Relaxed crystal structures

Sc2Ag2C (P-3m1), relaxed in r2SCAN:
{"group": "P-3m1", "cell": {"a": 3.32, "c": 9.162}, "sites": [["C", "1a", 0, 0, 0], ["Sc", "2d", "1/3", "2/3", 0.1344], ["Ag", "2d", "1/3", "2/3", 0.6148]]}

Ag2ScO2 (P-3m1), relaxed in r2SCAN:
{"group": "P-3m1", "cell": {"a": 3.14, "c": 8.587}, "sites": [["Sc", "1a", 0, 0, 0], ["O", "2d", "1/3", "2/3", 0.123], ["Ag", "2d", "1/3", "2/3", 0.3735]]}

ScAgH (P4/nmm), relaxed in r2SCAN:
{"group": "P4/nmm", "origin": 2, "cell": {"a": 3.466, "c": 6.856}, "sites": [["H", "2a", 0.75, 0.25, 0], ["Sc", "2c", 0.25, 0.25, 0.1576], ["Ag", "2c", 0.25, 0.25, 0.6052]]}

ScAg3Hg2O2 (P-3m1), relaxed in r2SCAN:
{"group": "P-3m1", "cell": {"a": 3.159, "c": 15.556}, "sites": [["Sc", "1a", 0, 0, 0], ["O", "2d", "1/3", "2/3", 0.0677], ["Hg", "2d", "1/3", "2/3", 0.2142], ["Ag", "2d", "1/3", "2/3", 0.6404], ["Ag", "1b", 0, 0, 0.5]]}

AgScO (P4/nmm), relaxed in r2SCAN:
{"group": "P4/nmm", "origin": 2, "cell": {"a": 3.655, "c": 7.07}, "sites": [["O", "2a", 0.75, 0.25, 0], ["Sc", "2c", 0.25, 0.25, 0.1374], ["Ag", "2c", 0.25, 0.25, 0.5688]]}

Sc2TiAg3C2 (R-3m), relaxed in r2SCAN:
{"group": "R-3m", "cell": {"a": 3.162, "c": 42.827}, "sites": [["Ti", "3a", 0, 0, 0], ["C", "6c", 0, 0, 0.3628], ["Sc", "6c", 0, 0, 0.2755], ["Ag", "6c", 0, 0, 0.1149], ["Ag", "3b", 0, 0, 0.5]]}

Na3ScAg2 (P4/mmm), relaxed in PBE:
{"group": "P4/mmm", "cell": {"a": 3.5, "c": 13.034}, "sites": [["Sc", "1a", 0, 0, 0], ["Ag", "2h", 0.5, 0.5, 0.1193], ["Na", "2g", 0, 0, 0.2733], ["Na", "1d", 0.5, 0.5, 0.5]]}

Sc3Ru2Ag3 (P4/mmm), relaxed in r2SCAN:
{"group": "P4/mmm", "cell": {"a": 3.276, "c": 12.972}, "sites": [["Sc", "1a", 0, 0, 0], ["Ru", "2h", 0.5, 0.5, 0.1248], ["Sc", "2g", 0, 0, 0.2352], ["Ag", "2h", 0.5, 0.5, 0.3748], ["Ag", "1b", 0, 0, 0.5]]}

Sc2RuAg2 (I4/mmm), relaxed in PBEsol:
{"group": "I4/mmm", "cell": {"a": 3.296, "c": 15.844}, "sites": [["Ru", "2a", 0, 0, 0], ["Sc", "4e", 0, 0, 0.4056], ["Ag", "4e", 0, 0, 0.2008]]}

Sc2TcAg2 (I4/mmm), relaxed in PBEsol:
{"group": "I4/mmm", "cell": {"a": 3.325, "c": 15.774}, "sites": [["Tc", "2a", 0, 0, 0], ["Sc", "4e", 0, 0, 0.4062], ["Ag", "4e", 0, 0, 0.2011]]}

Sc2TcAg2 (I4/mmm), relaxed in r2SCAN:
{"group": "I4/mmm", "cell": {"a": 3.359, "c": 15.985}, "sites": [["Tc", "2a", 0, 0, 0], ["Sc", "4e", 0, 0, 0.4073], ["Ag", "4e", 0, 0, 0.2008]]}

LiSc2TcAg2 (P4/mmm), relaxed in PBEsol:
{"group": "P4/mmm", "cell": {"a": 3.255, "c": 9.589}, "sites": [["Tc", "1a", 0, 0, 0], ["Sc", "2h", 0.5, 0.5, 0.1566], ["Ag", "2g", 0, 0, 0.3485], ["Li", "1d", 0.5, 0.5, 0.5]]}

ScMgRuAg2 (I4mm), relaxed in r2SCAN:
{"group": "I4mm", "cell": {"a": 3.282, "c": 15.995}, "sites": [["Ru", "2a", 0, 0, 0], ["Sc", "2a", 0, 0, 0.5861], ["Mg", "2a", 0, 0, 0.4042], ["Ag", "2a", 0, 0, 0.2006], ["Ag", "2a", 0, 0, 0.8042]]}

Sc2ReAg2 (I4/mmm), relaxed in r2SCAN:
{"group": "I4/mmm", "cell": {"a": 3.356, "c": 16.077}, "sites": [["Re", "2a", 0, 0, 0], ["Sc", "4e", 0, 0, 0.4067], ["Ag", "4e", 0, 0, 0.2012]]}

Sc2TcAg2 (P4/mmm), relaxed in r2SCAN:
{"group": "P4/mmm", "cell": {"a": 3.38, "c": 15.753}, "sites": [["Sc", "1a", 0, 0, 0], ["Tc", "2h", 0.5, 0.5, 0.098], ["Sc", "2g", 0, 0, 0.1926], ["Ag", "2h", 0.5, 0.5, 0.3005], ["Ag", "2g", 0, 0, 0.3981], ["Sc", "1d", 0.5, 0.5, 0.5]]}

Sc2TcAg2 (P4/mmm), relaxed in r2SCAN:
{"group": "P4/mmm", "cell": {"a": 3.34, "c": 16.23}, "sites": [["Ag", "1a", 0, 0, 0], ["Sc", "2h", 0.5, 0.5, 0.1124], ["Tc", "2g", 0, 0, 0.2033], ["Sc", "2h", 0.5, 0.5, 0.2954], ["Ag", "2g", 0, 0, 0.4036], ["Ag", "1d", 0.5, 0.5, 0.5]]}

Sc2OsAg2 (I4/mmm), relaxed in PBEsol:
{"group": "I4/mmm", "cell": {"a": 3.297, "c": 15.86}, "sites": [["Os", "2a", 0, 0, 0], ["Sc", "4e", 0, 0, 0.4055], ["Ag", "4e", 0, 0, 0.201]]}

Sc3TcAg2 (P4/mmm), relaxed in r2SCAN:
{"group": "P4/mmm", "cell": {"a": 3.304, "c": 10.357}, "sites": [["Tc", "1a", 0, 0, 0], ["Sc", "2h", 0.5, 0.5, 0.1457], ["Ag", "2g", 0, 0, 0.3255], ["Sc", "1d", 0.5, 0.5, 0.5]]}
